Relaxed surfaces of TlScSe2 (R-3m)

Miller indices refer to the conventional cell with roughly a = 3.9 Å, c = 22.8 Å. A slab's termination, or an adsorbate's site, needn't be the most stable one. Unless it was free, the lattice is the bulk crystal's, which may come from another functional.

A (0001) slab (4 Sc, 8 Se and 4 Tl atoms), relaxed in r2SCAN+rVV10:
16
Lattice="3.9307 0 0 0 6.8082 0 0 0 30.2302" pbc="T T F"
Tl 0 0.051 7.827
Se 0 2.284 9.778
Se 1.965 5.664 9.765
Sc 1.965 1.151 11.254
Sc 0 4.517 11.301
Se 1.965 3.411 12.787
Se 0 6.798 12.772
Tl 1.965 5.689 15.056
Tl 0 2.254 15.175
Se 0 4.532 17.443
Se 1.965 1.145 17.458
Sc 1.965 3.426 18.93
Sc 0 6.792 18.976
Se 0 2.278 20.465
Se 1.965 5.659 20.452
Tl 1.965 1.083 22.404

A (0001) slab (2 Sc, 4 Se and 2 Tl atoms), relaxed in r2SCAN+rVV10 with the first 3 atoms held:
8
Lattice="3.9307 0 0 -1.9653 3.4041 0 0 0 27.899" pbc="T T F"
Tl 0 0 12.784
Se 0 2.269 15.115
Sc 1.965 1.135 16.616
Se 0 0 7.772
Sc 0 2.269 9.103
Se 1.965 1.135 10.748
Se 0 0 18.203
Tl 0 2.269 20.356
